Relaxed structures from a DFT study of the aqueous cleavage of the Al-O bond of Al(OH)2(H2O)-OSi(OH)3 (a cluster model of a silicate of Al) by acid hydrolysis with H3O⁺; 3 further explicit waters, hydrolysis

They can include metastable forms and fragments. Learned potentials proposed many of the starting structures.

The reactants' complex (1 Al, 16 H, 11 O and 1 Si atoms, charge +1, singlet), relaxed in B3LYP-D4 in a continuum of water:
29
pbc="F F F"
O -2.039 0.354 -0.593
Si -0.787 0.68 -1.618
O -1.288 2.061 -2.342
O -0.611 -0.544 -2.723
O 0.608 0.789 -0.858
Al 1.499 0.587 0.638
O 0.484 -0.356 1.927
O 3.102 1.146 1.059
O 2.164 -1.152 0.023
O 0.398 -2.656 -1.273
O -1.838 2.231 1.48
O 0.79 2.256 1.363
O -1.234 -1.941 0.784
H -1.944 -0.481 -0.079
H -0.692 2.501 -2.966
H -1.347 -0.728 -3.325
H 0.01 0.172 2.59
H 3.847 0.569 0.847
H 2.68 -1.694 0.641
H 1.545 -1.77 -0.464
H -0.175 -1.04 1.572
H 0.053 -2.058 -1.977
H 0.657 -3.484 -1.705
H -2.057 1.596 0.76
H -2.292 3.055 1.242
H 1.181 2.604 2.179
H -0.212 2.333 1.446
H -1.768 -2.584 1.274
H -0.733 -2.442 0.097

The products' complex (1 Al, 16 H, 11 O and 1 Si atoms, charge +1, singlet), relaxed in B3LYP-D4 in a continuum of water:
29
pbc="F F F"
O -1.15 -1.032 3.004
Si -0.007 0.014 3.503
O -0.04 0.104 5.135
O -0.3 1.55 2.962
O 1.482 -0.373 2.981
Al 0.28 -1.103 -0.532
O 1.657 -1.324 0.502
O -1.103 -1.59 0.402
O 0.407 -1.977 -2.117
O -0.312 -0.942 -4.279
O -1.143 1.441 -3.19
O 0.232 0.607 -1.098
O 0.701 2.464 0.58
H -1.171 -1.267 2.032
H 0.027 -0.713 5.652
H -1.164 1.949 3.145
H 1.583 -0.739 2.056
H -1.986 -1.507 0.017
H 0.127 -1.558 -3.042
H 0.332 -2.944 -2.167
H 2.54 -1.142 0.152
H -0.629 -0.042 -4.023
H 0.429 -0.799 -4.889
H -0.832 2.278 -3.574
H -2.1 1.551 -3.067
H 0.43 1.371 -0.436
H -0.316 0.947 -1.865
H 1.653 2.611 0.694
H 0.373 2.164 1.463
